Relaxed structures from a DFT study of these cases:
- tricarbonyl(trimethylenemethane)ruthenium adsorbed on a full inhibitor layer of acetylacetone (enol) (bound by Hacac → C5H7O2* + H*; 2.6 per nm²) on bare C54-TiSi2(001)
- the reaction Ru(tmm)(CO)3 → Ru(tmm)(CO)2* + CO* (Ru(tmm)(CO)3 = tricarbonyl(trimethylenemethane)ruthenium) at a full inhibitor layer of acetylacetone (enol) (bound by Hacac → C5H7O2* + H*; 2.6 per nm²) on bare C54-TiSi2(001)
- the reaction [C5H7O2]* + Ru(tmm)(CO)3 → [C5H7O2]Ru(tmm)(CO)2* + CO (Ru(tmm)(CO)3 = tricarbonyl(trimethylenemethane)ruthenium) at a full inhibitor layer of acetylacetone (enol) (bound by Hacac → C5H7O2* + H*; 2.6 per nm²) on bare C54-TiSi2(001)
- tricarbonyl(trimethylenemethane)ruthenium adsorbed on a full inhibitor layer of acetylacetone (enol) (bound by Hacac → C5H7O2* + H*; 2.6 per nm²), less one molecule per cell, on bare C54-TiSi2(001)
- the reaction Ru(tmm)(CO)3 → Ru(tmm)(CO)2* + CO* (Ru(tmm)(CO)3 = tricarbonyl(trimethylenemethane)ruthenium) at a full inhibitor layer of acetylacetone (enol) (bound by Hacac → C5H7O2* + H*; 2.6 per nm²), less one molecule per cell, on bare C54-TiSi2(001)
- the reaction [C5H7O2]* + Ru(tmm)(CO)3 → [C5H7O2]Ru(tmm)(CO)2* + CO (Ru(tmm)(CO)3 = tricarbonyl(trimethylenemethane)ruthenium) at a full inhibitor layer of acetylacetone (enol) (bound by Hacac → C5H7O2* + H*; 2.6 per nm²), less one molecule per cell, on bare C54-TiSi2(001)

They can include metastable forms and reference structures, such as a clean host or a free molecule. Learned potentials proposed many of the starting structures, and made any amorphous part.

A slab (C15H24O6Si64Ti32), relaxed in r2SCAN+rVV10 with the first 48 atoms held:
141
Lattice="12.5473 0 0 -1.763 12.492 0 0 0 25" pbc="T T F"
Si 4.962 0.254 6
Ti 2.242 0.781 6
Si 12.07 1.307 6
Si 9.447 1.816 6
Ti 6.727 2.342 6
Si 4.008 2.869 6
Si 1.384 3.377 6
Ti 11.212 3.904 6
Si 8.493 4.43 6
Si 5.869 4.939 6
Ti 3.15 5.465 6
Si 0.43 5.992 6
Si 10.354 6.5 6
Ti 7.634 7.027 6
Si 4.915 7.553 6
Si 2.292 8.062 6
Ti -0.428 8.588 6
Si 9.4 9.115 6
Si 6.776 9.623 6
Ti 4.057 10.15 6
Si 1.338 10.676 6
Si -1.286 11.184 6
Ti 8.542 11.711 6
Si 5.822 12.238 6
Ti 0 0 8.127
Si 9.828 0.527 8.127
Si 7.204 1.035 8.127
Ti 4.485 1.562 8.127
Si 1.765 2.088 8.127
Si 11.689 2.596 8.127
Ti 8.97 3.123 8.127
Si 6.25 3.65 8.127
Si 3.627 4.158 8.127
Ti 0.907 4.684 8.127
Si 10.735 5.211 8.127
Si 8.112 5.719 8.127
Ti 5.392 6.246 8.127
Si 2.673 6.773 8.127
Si 0.049 7.281 8.127
Ti 9.877 7.808 8.127
Si 7.158 8.334 8.127
Si 4.534 8.842 8.127
Ti 1.815 9.369 8.127
Si -0.905 9.896 8.127
Si 9.019 10.404 8.127
Ti 6.299 10.931 8.127
Si 3.58 11.457 8.127
Si 0.956 11.965 8.127
Si 3.609 0.457 10.233
Si 5.373 2.665 10.239
Si 0.019 3.589 10.241
Si 1.78 5.802 10.231
Ti 3.594 7.81 10.241
Si 10.779 8.904 10.22
Si 5.396 9.822 10.213
Si 0.94 1.035 10.297
Ti 10.759 1.552 10.309
Si 8.063 2.088 10.285
Ti 2.703 3.141 10.32
Si 9.869 4.164 10.282
Ti 7.174 4.697 10.304
Si 4.441 5.265 10.342
Ti 11.64 6.251 10.319
Si 8.925 6.798 10.334
Si 6.334 7.282 10.262
Si 0.875 8.351 10.295
Ti 8.084 9.367 10.268
Si 2.741 10.364 10.33
Ti 0.028 10.928 10.289
Si 9.848 11.463 10.278
Si 7.247 11.942 10.341
Ti 4.526 12.481 10.344
Si 11.143 7.772 12.244
Si 5.735 1.513 12.272
Si 3.185 1.604 12.256
Si 10.262 2.95 12.348
Si 2.238 4.686 12.259
Si -0.335 4.751 12.266
Si 5.07 10.935 12.258
Si 7.691 3.31 12.363
Ti 5.851 8.538 12.412
Si 3.145 9.042 12.444
Ti 10.38 10.217 12.44
Si -0.471 12.275 12.355
Si 11.228 0.31 12.515
Ti 8.413 0.756 12.535
Ti 9.519 5.494 12.529
Si 6.671 5.979 12.464
Si 4.025 6.663 12.473
Ti 1.219 7.038 12.539
Si 8.567 8.162 12.488
Si 0.44 9.64 12.483
Si 7.661 10.572 12.487
Ti 2.375 11.728 12.518
Ti 0.521 2.368 12.561
Ti 4.886 3.894 12.555
H 6.156 5.04 13.65
H 11.654 1.212 13.739
H -0.624 10.158 13.679
O 7.769 0.394 14.347
O 4.091 3.553 14.348
O 10.206 5.673 14.349
O 3.094 11.861 14.326
O 1.326 2.57 14.359
O 0.549 6.707 14.362
C 4.089 2.98 15.488
C 10.611 5.298 15.503
C 0.484 6.134 15.498
C 3.454 11.595 15.523
C 5.909 12.336 15.502
C 1.66 2.261 15.55
H 6.078 2.27 15.558
H 9.294 3.656 15.744
H 2.47 5.46 15.733
H 7.892 11.647 15.74
H 0.295 0.678 15.917
H 1.943 10.148 15.884
C -0.655 5.504 16.031
C 2.944 2.434 16.09
C 4.742 11.784 16.051
C 5.417 2.89 16.175
H 5.872 3.883 16.219
H 9.399 0.794 16.314
C 9.591 4.548 16.308
C 1.768 6.109 16.271
H 2.211 7.107 16.28
C 7.188 12.289 16.282
C 0.585 1.627 16.382
H -0.303 2.265 16.367
H 8.693 5.163 16.412
C 2.371 11.021 16.388
H 1.564 11.755 16.478
H -0.512 5.097 17.024
H 3.08 2.06 17.096
H 4.858 11.429 17.067
H 5.353 2.459 17.172
H 9.954 4.259 17.292
H 1.649 5.74 17.287
H 7.057 11.907 17.292
H 0.896 1.448 17.409
H 2.721 10.742 17.379

A slab (C22H30O9RuSi64Ti32), relaxed in r2SCAN+rVV10 with the first 48 atoms held:
158
Lattice="12.5473 0 0 -1.763 12.492 0 0 0 27.5" pbc="T T F"
Si 4.962 0.254 6
Ti 2.242 0.781 6
Si 12.07 1.307 6
Si 9.447 1.816 6
Ti 6.727 2.342 6
Si 4.008 2.869 6
Si 1.384 3.377 6
Ti 11.212 3.904 6
Si 8.493 4.43 6
Si 5.869 4.939 6
Ti 3.15 5.465 6
Si 0.43 5.992 6
Si 10.354 6.5 6
Ti 7.634 7.027 6
Si 4.915 7.553 6
Si 2.292 8.062 6
Ti -0.428 8.588 6
Si 9.4 9.115 6
Si 6.776 9.623 6
Ti 4.057 10.15 6
Si 1.338 10.676 6
Si -1.286 11.184 6
Ti 8.542 11.711 6
Si 5.822 12.238 6
Ti 0 0 8.127
Si 9.828 0.527 8.127
Si 7.204 1.035 8.127
Ti 4.485 1.562 8.127
Si 1.765 2.088 8.127
Si 11.689 2.596 8.127
Ti 8.97 3.123 8.127
Si 6.25 3.65 8.127
Si 3.627 4.158 8.127
Ti 0.907 4.684 8.127
Si 10.735 5.211 8.127
Si 8.112 5.719 8.127
Ti 5.392 6.246 8.127
Si 2.673 6.773 8.127
Si 0.049 7.281 8.127
Ti 9.877 7.808 8.127
Si 7.158 8.334 8.127
Si 4.534 8.842 8.127
Ti 1.815 9.369 8.127
Si -0.905 9.896 8.127
Si 9.019 10.404 8.127
Ti 6.299 10.931 8.127
Si 3.58 11.457 8.127
Si 0.956 11.965 8.127
Si 3.608 0.454 10.223
Si 5.37 2.665 10.235
Si 1.813 5.768 10.242
Ti 3.607 7.789 10.226
Si 5.396 9.842 10.206
Si 0.937 0.998 10.295
Ti 10.764 1.548 10.287
Si 8.058 2.092 10.27
Ti 2.685 3.12 10.32
Si -0.019 3.625 10.282
Si 9.888 4.149 10.311
Ti 7.174 4.714 10.32
Si 4.458 5.198 10.277
Si 8.939 6.765 10.297
Si 6.322 7.275 10.293
Si 0.906 8.333 10.28
Si 10.819 8.848 10.28
Ti 8.074 9.378 10.281
Si 2.752 10.402 10.274
Ti 0.038 10.912 10.266
Si 9.867 11.442 10.291
Si 7.252 11.953 10.31
Ti 4.537 12.486 10.314
Ti -0.865 6.2 10.384
Si 3.128 1.56 12.248
Si 5.074 10.972 12.238
Si 5.726 1.49 12.251
Si 2.059 4.602 12.279
Si 4.065 6.421 12.307
Si 3.115 9.139 12.286
Si 10.267 2.903 12.398
Si 7.625 3.312 12.358
Si 11.188 7.667 12.366
Si 8.739 8.147 12.369
Ti 5.731 8.513 12.425
Si 0.579 9.685 12.449
Si -0.507 12.205 12.356
Si 11.131 0.245 12.451
Ti 8.436 0.764 12.512
Ti 0.452 2.267 12.545
Ti 1.405 7.107 12.532
Ti 10.355 10.149 12.539
Si 7.623 10.638 12.534
Ti 2.372 11.71 12.543
Ti 4.814 3.864 12.551
Si -0.462 4.734 12.586
Ti 9.288 5.418 12.562
Si 6.583 5.948 12.619
H 11.672 1.192 13.63
H 6.054 4.799 13.63
H 1.073 10.674 13.635
C 8.654 9.566 13.819
C 8.831 4.282 14.226
O 7.832 0.522 14.345
O 3.999 3.473 14.339
O -0.526 5.272 14.26
O 3.302 11.942 14.302
O 1.289 2.383 14.354
Ru 7.655 7.571 14.417
H 4.745 8.209 14.418
O 1.52 7.106 14.497
O 9.694 10.063 14.453
C 5.696 8.616 14.807
H 5.728 9.696 14.899
C 9.248 6.888 15.134
O 8.585 3.777 15.257
H 5.437 5.98 15.329
C 1.726 1.831 15.42
H 11.39 3.013 15.357
C -0.147 4.881 15.443
H -0.833 12.365 15.351
C 7.765 0.049 15.532
H 6.108 2.376 15.488
C 4.043 2.85 15.453
C 3.604 11.694 15.516
C 1.648 6.588 15.646
C 6.262 6.472 15.83
H 2.165 10.163 15.824
H 8.055 12.079 15.795
O 10.123 6.656 15.853
C 6.264 7.889 15.924
C 0.88 0.748 16.015
H 12.378 1.046 16.035
C 2.971 2.128 15.998
C 5.368 2.839 16.15
C 11.619 3.793 16.087
C 0.881 5.51 16.117
H 3.103 8.078 16.139
C 4.858 11.959 16.095
C 9.035 0.149 16.32
H 9.355 1.195 16.337
H 5.71 3.863 16.311
C 2.522 11.061 16.338
H 10.663 4.201 16.421
C 7.443 8.5 16.434
H 7.548 9.576 16.386
H 1.668 11.742 16.384
C 2.707 7.15 16.546
H 6.804 5.89 16.567
H 3.53 6.434 16.631
H 3.181 1.63 16.936
H -0.399 3.374 16.941
H 1.208 0.457 17.012
H 5.346 2.302 17.096
H 1.104 5.154 17.115
H 4.964 11.646 17.126
H 8.027 7.989 17.19
H 2.843 10.808 17.347
H 7.173 12.266 17.337
H 2.319 7.317 17.553

A slab (C22H30O9RuSi64Ti32), relaxed in r2SCAN+rVV10 with the first 48 atoms held:
158
Lattice="12.5473 0 0 -1.763 12.492 0 0 0 27.5" pbc="T T F"
Si 4.962 0.254 6
Ti 2.242 0.781 6
Si 12.07 1.307 6
Si 9.447 1.816 6
Ti 6.727 2.342 6
Si 4.008 2.869 6
Si 1.384 3.377 6
Ti 11.212 3.904 6
Si 8.493 4.43 6
Si 5.869 4.939 6
Ti 3.15 5.465 6
Si 0.43 5.992 6
Si 10.354 6.5 6
Ti 7.634 7.027 6
Si 4.915 7.553 6
Si 2.292 8.062 6
Ti -0.428 8.588 6
Si 9.4 9.115 6
Si 6.776 9.623 6
Ti 4.057 10.15 6
Si 1.338 10.676 6
Si -1.286 11.184 6
Ti 8.542 11.711 6
Si 5.822 12.238 6
Ti 0 0 8.127
Si 9.828 0.527 8.127
Si 7.204 1.035 8.127
Ti 4.485 1.562 8.127
Si 1.765 2.088 8.127
Si 11.689 2.596 8.127
Ti 8.97 3.123 8.127
Si 6.25 3.65 8.127
Si 3.627 4.158 8.127
Ti 0.907 4.684 8.127
Si 10.735 5.211 8.127
Si 8.112 5.719 8.127
Ti 5.392 6.246 8.127
Si 2.673 6.773 8.127
Si 0.049 7.281 8.127
Ti 9.877 7.808 8.127
Si 7.158 8.334 8.127
Si 4.534 8.842 8.127
Ti 1.815 9.369 8.127
Si -0.905 9.896 8.127
Si 9.019 10.404 8.127
Ti 6.299 10.931 8.127
Si 3.58 11.457 8.127
Si 0.956 11.965 8.127
Si 3.609 0.472 10.233
Si 5.377 2.663 10.245
Si 0.023 3.582 10.242
Si 1.776 5.801 10.217
Ti 3.582 7.825 10.233
Si 10.756 8.919 10.223
Si 5.372 9.843 10.238
Ti 6.274 0.009 10.34
Si 0.961 1.022 10.283
Ti 10.77 1.545 10.315
Si 8.065 2.077 10.305
Ti 2.703 3.148 10.309
Si 9.887 4.136 10.297
Ti 7.165 4.698 10.284
Si 4.435 5.27 10.338
Ti 11.642 6.245 10.313
Si 8.941 6.755 10.283
Si 6.3 7.295 10.277
Si 0.87 8.347 10.291
Ti 8.06 9.359 10.295
Si 2.739 10.372 10.319
Ti 0.046 10.926 10.277
Si 9.864 11.472 10.283
Si 7.263 11.985 10.334
Si 3.238 1.646 12.248
Si 2.225 4.691 12.245
Si 11.186 7.788 12.236
Si 5.77 1.555 12.305
Si 7.698 3.348 12.339
Si -0.357 4.74 12.259
Si 4.938 10.941 12.302
Si -0.4 12.289 12.342
Si 10.231 2.917 12.402
Si 6.694 5.99 12.436
Si 4.001 6.656 12.438
Si 8.635 7.957 12.352
Si 3.079 9.04 12.445
Si 7.402 10.714 12.354
Si 11.361 0.445 12.509
Ti 9.531 5.498 12.531
Ti 1.218 7.028 12.532
Ti 5.835 8.552 12.467
Si 0.481 9.684 12.482
Ti 2.366 11.747 12.528
Ti 8.416 0.774 12.599
Ti 0.574 2.367 12.552
Ti 4.879 3.946 12.562
Ti 10.377 10.273 12.585
C 8.762 11.507 13.369
H 11.897 1.392 13.7
H 6.231 5.094 13.66
H -0.409 10.083 13.749
O 1.38 2.833 14.332
O 0.467 6.89 14.342
O 9.485 10.749 14.25
O 4.073 3.845 14.367
O 10.149 5.811 14.366
O 2.816 12.007 14.411
O 7.538 0.394 14.617
O 6.173 8.56 14.679
H 7.514 3.3 15.021
C 6.212 9.66 15.116
H 2.425 0.732 15.311
C 6.901 1.289 15.327
C 4.512 0.379 15.357
C 1.314 3.454 15.441
H 11.833 4.046 15.445
C 3.675 4.343 15.476
C 10.206 6.425 15.491
C 0.075 7.271 15.495
H 4.755 6.162 15.558
C 5.559 1.231 15.727
H 8.755 2.282 15.75
H 8.204 7.084 15.657
C 7.685 2.494 15.751
H 1.324 8.963 15.75
C 3.191 0.471 16.049
C 2.405 4.123 16.024
C 11.337 7.054 16.025
C -0.029 3.495 16.099
H 12.125 2.477 16.181
H 5.621 4.793 16.229
C 4.635 5.26 16.171
C 8.91 6.48 16.241
Ru 6.089 11.134 16.216
H 8.481 5.477 16.309
H 2.018 7.47 16.342
C 1.086 8.04 16.288
H 10.177 0.283 16.364
H 5.277 1.991 16.446
H 8.95 11.018 16.37
H 1.169 11.976 16.441
C 4.321 10.676 16.65
H 7.364 2.861 16.726
C 8.228 11.755 16.687
H 3.186 1.204 16.853
H 2.211 4.604 16.974
H 11.183 7.488 17.005
H -0.009 3.97 17.078
O 3.318 10.313 17.088
H 4.298 5.546 17.166
H 9.012 6.908 17.236
H 0.747 8.289 17.292
H 7.653 9.36 17.637
H 8.284 1.005 17.841
C 7.386 11.514 17.799
C 6.952 10.14 17.91
C 6.345 12.45 18.057
H 6.245 9.88 18.69
H 5.624 12.235 18.836

A slab (C21H30O8RuSi64Ti32), relaxed in r2SCAN+rVV10 with the first 48 atoms held:
156
Lattice="12.5473 0 0 -1.763 12.492 0 0 0 27.5" pbc="T T F"
Si 4.962 0.254 6
Ti 2.242 0.781 6
Si 12.07 1.307 6
Si 9.447 1.816 6
Ti 6.727 2.342 6
Si 4.008 2.869 6
Si 1.384 3.377 6
Ti 11.212 3.904 6
Si 8.493 4.43 6
Si 5.869 4.939 6
Ti 3.15 5.465 6
Si 0.43 5.992 6
Si 10.354 6.5 6
Ti 7.634 7.027 6
Si 4.915 7.553 6
Si 2.292 8.062 6
Ti -0.428 8.588 6
Si 9.4 9.115 6
Si 6.776 9.623 6
Ti 4.057 10.15 6
Si 1.338 10.676 6
Si -1.286 11.184 6
Ti 8.542 11.711 6
Si 5.822 12.238 6
Ti 0 0 8.127
Si 9.828 0.527 8.127
Si 7.204 1.035 8.127
Ti 4.485 1.562 8.127
Si 1.765 2.088 8.127
Si 11.689 2.596 8.127
Ti 8.97 3.123 8.127
Si 6.25 3.65 8.127
Si 3.627 4.158 8.127
Ti 0.907 4.684 8.127
Si 10.735 5.211 8.127
Si 8.112 5.719 8.127
Ti 5.392 6.246 8.127
Si 2.673 6.773 8.127
Si 0.049 7.281 8.127
Ti 9.877 7.808 8.127
Si 7.158 8.334 8.127
Si 4.534 8.842 8.127
Ti 1.815 9.369 8.127
Si -0.905 9.896 8.127
Si 9.019 10.404 8.127
Ti 6.299 10.931 8.127
Si 3.58 11.457 8.127
Si 0.956 11.965 8.127
Si 3.619 0.453 10.227
Si 5.374 2.669 10.219
Si 0.02 3.578 10.238
Si 1.795 5.767 10.216
Ti 3.607 7.796 10.218
Si 10.739 8.935 10.234
Si 5.399 9.822 10.243
Si 0.937 1 10.3
Ti 10.754 1.569 10.267
Si 8.052 2.117 10.285
Ti 2.702 3.116 10.311
Si 9.871 4.165 10.291
Ti 7.162 4.697 10.259
Si 4.447 5.242 10.331
Ti 11.656 6.243 10.325
Si 8.949 6.752 10.279
Si 6.324 7.281 10.278
Si 0.891 8.323 10.285
Si 2.807 10.357 10.307
Ti 0.058 10.909 10.318
Si 9.848 11.477 10.314
Si 7.235 11.981 10.319
Ti 4.546 12.473 10.349
Ti 8.073 9.414 10.408
Si 5.722 1.516 12.241
Si 2.225 4.638 12.242
Si 11.24 7.831 12.243
Si 3.153 1.57 12.255
Si 7.678 3.401 12.338
Si -0.356 4.726 12.263
Si 8.647 7.921 12.347
Si 5.282 10.962 12.297
Si 11.136 0.321 12.444
Si 10.241 2.909 12.357
Si 6.698 5.93 12.431
Si 3.998 6.596 12.418
Si 3.13 9.017 12.4
Si -0.54 12.231 12.364
Ti 8.401 0.839 12.543
Ti 0.486 2.315 12.546
Ti 4.878 3.892 12.539
Ti 9.535 5.501 12.549
Ti 1.271 6.987 12.505
Ti 5.803 8.462 12.49
Si 0.629 9.612 12.519
Ti 2.449 11.745 12.498
Ti 10.26 10.176 12.553
Si 7.732 10.907 12.842
H 11.657 1.262 13.63
H 6.181 4.999 13.627
H 0.653 10.05 13.976
O 7.562 0.779 14.342
O 3.987 3.725 14.31
O 0.575 6.806 14.323
H -1.231 10.333 14.326
O 3.039 12.005 14.34
O 1.251 2.659 14.352
O 10.225 5.766 14.366
O 6.198 8.281 14.657
C 7.173 8.929 14.855
C 10.583 9.766 14.939
H 10.864 8.728 15.068
H 10.367 12.411 15.145
Ru 8.39 10.257 15.206
C 4.73 0.241 15.394
H 2.654 0.629 15.438
C 7.041 1.315 15.375
H 8.001 3.181 15.386
C 1.283 3.181 15.516
C 3.65 4.095 15.483
C 10.428 6.057 15.598
C 0.312 6.871 15.567
H 11.74 3.479 15.698
H 4.835 5.842 15.703
C 5.749 1.07 15.869
C 9.873 11.852 15.93
C 3.411 0.195 16.103
C 7.905 2.322 16.065
C 2.402 3.824 16.068
H 8.387 6.416 16.067
H 1.674 8.413 16.082
C 7.05 11.162 16.125
H 8.909 1.913 16.195
H 5.623 4.369 16.234
C 4.667 4.899 16.237
C -0.918 6.52 16.153
C 10.25 10.496 16.151
C 0.013 3.083 16.305
H 2.316 6.791 16.258
H 1.358 11.646 16.267
C 1.425 7.403 16.42
H -0.209 2.028 16.489
H 8.961 4.818 16.518
C 9.237 5.875 16.494
H 5.504 1.611 16.774
O 6.31 11.667 16.849
H 9.494 12.428 16.768
H 3.414 0.739 17.045
H 7.503 2.653 17.021
H 2.268 4.204 17.073
C 9.562 9.754 17.136
H 11.59 6.677 17.224
H 9.746 8.692 17.218
H 0.058 3.62 17.251
H 4.365 5.112 17.261
H 9.415 6.219 17.51
H 1.179 7.422 17.48
H 9.161 10.257 18.007
